Relaxed structures from a DFT study of SO2 adsorbed on Ru(0001), with a full layer of H in fcc hollows

They can include metastable forms and reference structures, such as a clean host or a free molecule. Learned potentials proposed many of the starting structures, and made any amorphous part.

A slab (H16O2Ru64S), relaxed in rev-vdW-DF2 with the first 32 atoms held:
83
Lattice="10.8452 0 0 -5.4226 9.3922 0 0 0 24.1272" pbc="T T F"
Ru 0 1.565 5.027
Ru 2.711 1.565 5.027
Ru 5.423 1.565 5.027
Ru 8.134 1.565 5.027
Ru -1.356 3.914 5.027
Ru 1.356 3.914 5.027
Ru 4.066 3.914 5.027
Ru 6.779 3.914 5.027
Ru -2.711 6.262 5.027
Ru 0 6.262 5.027
Ru 2.711 6.262 5.027
Ru 5.423 6.262 5.027
Ru -4.066 8.609 5.027
Ru -1.356 8.609 5.027
Ru 1.356 8.609 5.027
Ru 4.066 8.609 5.027
Ru 1.356 0.783 7.164
Ru 4.066 0.783 7.164
Ru 6.779 0.783 7.164
Ru 9.49 0.783 7.164
Ru 0 3.131 7.164
Ru 2.711 3.131 7.164
Ru 5.423 3.131 7.164
Ru 8.134 3.131 7.164
Ru -1.356 5.479 7.164
Ru 1.356 5.479 7.164
Ru 4.066 5.479 7.164
Ru 6.779 5.479 7.164
Ru -2.711 7.827 7.164
Ru 0 7.827 7.164
Ru 2.711 7.827 7.164
Ru 5.423 7.827 7.164
Ru 0.004 1.562 9.28
Ru 2.713 1.563 9.29
Ru 5.424 1.563 9.284
Ru 8.143 1.567 9.28
Ru -1.347 3.92 9.275
Ru 1.359 3.906 9.289
Ru 4.072 3.915 9.298
Ru 6.783 3.909 9.26
Ru -2.701 6.26 9.285
Ru 0 6.256 9.271
Ru 2.719 6.26 9.278
Ru 5.42 6.255 9.27
Ru -4.058 8.606 9.273
Ru -1.352 8.609 9.276
Ru 1.358 8.601 9.275
Ru 4.076 8.611 9.281
Ru 4.091 0.771 11.387
Ru 6.786 0.78 11.39
Ru 9.457 0.754 11.379
Ru 2.739 3.121 11.407
Ru 5.447 3.126 11.39
Ru 8.126 3.134 11.383
Ru -1.371 5.486 11.389
Ru 4.111 5.501 11.386
Ru 6.78 5.474 11.378
Ru -2.694 7.817 11.388
Ru -0.004 7.843 11.384
Ru 2.731 7.844 11.388
Ru 5.423 7.811 11.381
Ru 1.362 0.797 11.473
Ru 0.014 3.099 11.461
Ru 1.362 5.491 11.496
H 2.698 0.004 12.446
H 4.229 2.284 12.415
H 6.796 2.347 12.44
H 9.436 2.379 12.403
H -0.014 4.668 12.424
H 5.411 4.679 12.448
H 8.133 4.694 12.436
H 2.741 4.83 12.386
H -4.058 7.043 12.426
H -1.344 7.042 12.446
H 1.356 7.059 12.415
H 5.435 9.325 12.407
H 0.007 9.383 12.442
H 4.078 7.048 12.451
H 2.71 9.383 12.454
H 1.359 5.431 13.105
S 1.028 2.157 13.321
O 2.328 2.9 13.614
O 0.318 1.741 14.529

A slab (H16O2Ru64S), relaxed in vdW-DF2 with the first 32 atoms held:
83
Lattice="11.1785 0 0 -5.5893 9.6809 0 0 0 24.8688" pbc="T T F"
Ru 0 1.613 5.181
Ru 2.795 1.613 5.181
Ru 5.589 1.613 5.181
Ru 8.384 1.613 5.181
Ru -1.398 4.034 5.181
Ru 1.398 4.034 5.181
Ru 4.191 4.034 5.181
Ru 6.987 4.034 5.181
Ru -2.795 6.455 5.181
Ru 0 6.455 5.181
Ru 2.795 6.455 5.181
Ru 5.589 6.455 5.181
Ru -4.191 8.874 5.181
Ru -1.398 8.874 5.181
Ru 1.398 8.874 5.181
Ru 4.191 8.874 5.181
Ru 1.398 0.807 7.384
Ru 4.191 0.807 7.384
Ru 6.987 0.807 7.384
Ru 9.782 0.807 7.384
Ru 0 3.227 7.384
Ru 2.795 3.227 7.384
Ru 5.589 3.227 7.384
Ru 8.384 3.227 7.384
Ru -1.398 5.647 7.384
Ru 1.398 5.647 7.384
Ru 4.191 5.647 7.384
Ru 6.987 5.647 7.384
Ru -2.795 8.068 7.384
Ru 0 8.068 7.384
Ru 2.795 8.068 7.384
Ru 5.589 8.068 7.384
Ru 6.992 4.028 9.54
Ru 0.006 1.61 9.565
Ru 2.796 1.61 9.574
Ru 5.591 1.611 9.569
Ru 8.392 1.615 9.563
Ru -1.383 4.04 9.566
Ru 1.4 4.028 9.574
Ru 4.197 4.036 9.586
Ru 0.004 6.447 9.555
Ru 5.587 6.447 9.552
Ru -2.783 6.452 9.569
Ru 2.799 6.45 9.563
Ru -4.18 8.874 9.559
Ru -1.394 8.874 9.559
Ru 1.401 8.865 9.56
Ru 4.201 8.874 9.565
Ru 4.218 0.792 11.734
Ru 6.994 0.804 11.742
Ru 9.743 0.776 11.718
Ru 2.821 3.212 11.749
Ru 5.625 3.225 11.74
Ru 8.368 3.231 11.731
Ru 6.987 5.641 11.726
Ru -1.418 5.663 11.736
Ru 4.247 5.678 11.733
Ru 5.588 8.046 11.728
Ru -2.773 8.056 11.737
Ru -0.011 8.086 11.731
Ru 2.822 8.087 11.735
Ru 1.402 0.823 11.835
Ru 0.02 3.185 11.819
Ru 1.401 5.662 11.891
H 4.349 2.369 12.722
H 9.724 2.458 12.717
H -0.037 4.814 12.733
H 2.843 4.953 12.682
H -4.182 7.26 12.747
H 1.398 7.291 12.731
H 5.601 9.609 12.722
H 7.002 2.415 12.775
H 5.58 4.825 12.777
H 8.381 4.841 12.76
H -1.39 7.263 12.78
H 4.203 7.268 12.784
H -2.813 9.676 12.772
H 0.009 9.675 12.771
H 2.79 9.674 12.784
H 1.402 5.615 13.507
S 1.061 2.22 13.77
O 2.377 2.96 14.042
O 0.338 1.798 14.984
